Relaxed structures from a DFT study of a free-standing 1.12 nm thick (111) film of RuAl (Pm-3m); 13 atomic layers, both faces Al-terminated, with 6.5 H atoms/nm² adsorbed in an ordered layer on the top face

They can include metastable forms, forms that only their symmetry keeps from distorting, and reference structures, such as a clean host or a free molecule. Many lattices were held, and may come from another functional.

A film (7 Al, 1 H and 6 Ru atoms), relaxed in PBEsol:
14
Lattice="4.2186 0 0 2.1093 3.6534 0 0 0 25.3" pbc="T T F"
Al 0.011 0.006 7.605
Ru 2.12 1.222 8.341
Al 4.229 2.44 9.185
Ru 0.007 0.003 10.082
Al 2.114 1.22 10.916
Ru 4.22 2.437 11.743
Al 4.214 0 12.637
Ru 2.101 1.217 13.489
Al 4.207 2.434 14.317
Ru 6.314 3.651 15.192
Al 2.09 1.214 16.07
Ru 4.198 2.431 17.002
Al 6.306 3.649 17.702
H 4.267 2.428 18.653

A film (7 Al, 1 H and 6 Ru atoms), relaxed in PBEsol:
14
Lattice="4.2186 0 0 2.1093 3.6534 0 0 0 25.3" pbc="T T F"
Al 4.216 0.002 7.607
Ru 2.106 1.219 8.328
Al 4.215 2.437 9.182
Ru 4.214 0.001 10.079
Al 2.105 1.218 10.904
Ru 4.214 2.436 11.743
Al 4.214 0 12.638
Ru 2.104 1.219 13.486
Al 4.213 2.436 14.317
Ru 4.213 0.001 15.217
Al 2.103 1.219 16.03
Ru 4.214 2.437 16.852
Al 4.211 0.003 17.708
H 2.165 3.635 19.324

A film (7 Al, 1 H and 6 Ru atoms), relaxed in PBEsol:
14
Lattice="4.2186 0 0 2.1093 3.6534 0 0 0 25.3" pbc="T T F"
Al 4.152 0.028 7.624
Ru 2.043 1.246 8.362
Al 4.151 2.464 9.207
Ru 4.151 0.027 10.101
Al 2.041 1.246 10.935
Ru 4.148 2.464 11.767
Al 4.15 0.027 12.657
Ru 2.042 1.243 13.507
Al 4.146 2.464 14.344
Ru 4.144 0.028 15.213
Al 2.048 1.238 16.085
Ru 4.163 2.452 16.997
Al 4.169 0.012 17.718
H 3.663 2.715 18.579

A film (7 Al, 1 H and 6 Ru atoms), relaxed in r2SCAN:
14
Lattice="4.2186 0 0 2.1093 3.6534 0 0 0 25.3" pbc="T T F"
Al 2.169 3.624 7.582
Ru 2.169 1.19 8.247
Al 4.278 2.408 9.16
Ru 2.169 3.627 10.032
Al 2.169 1.19 10.863
Ru 4.278 2.408 11.71
Al 2.169 3.627 12.606
Ru 2.169 1.194 13.452
Al 4.278 2.408 14.299
Ru 2.169 3.624 15.18
Al 2.169 1.202 16.021
Ru 4.278 2.425 16.986
Al 0.06 0.004 17.679
H 4.278 1.815 18.554
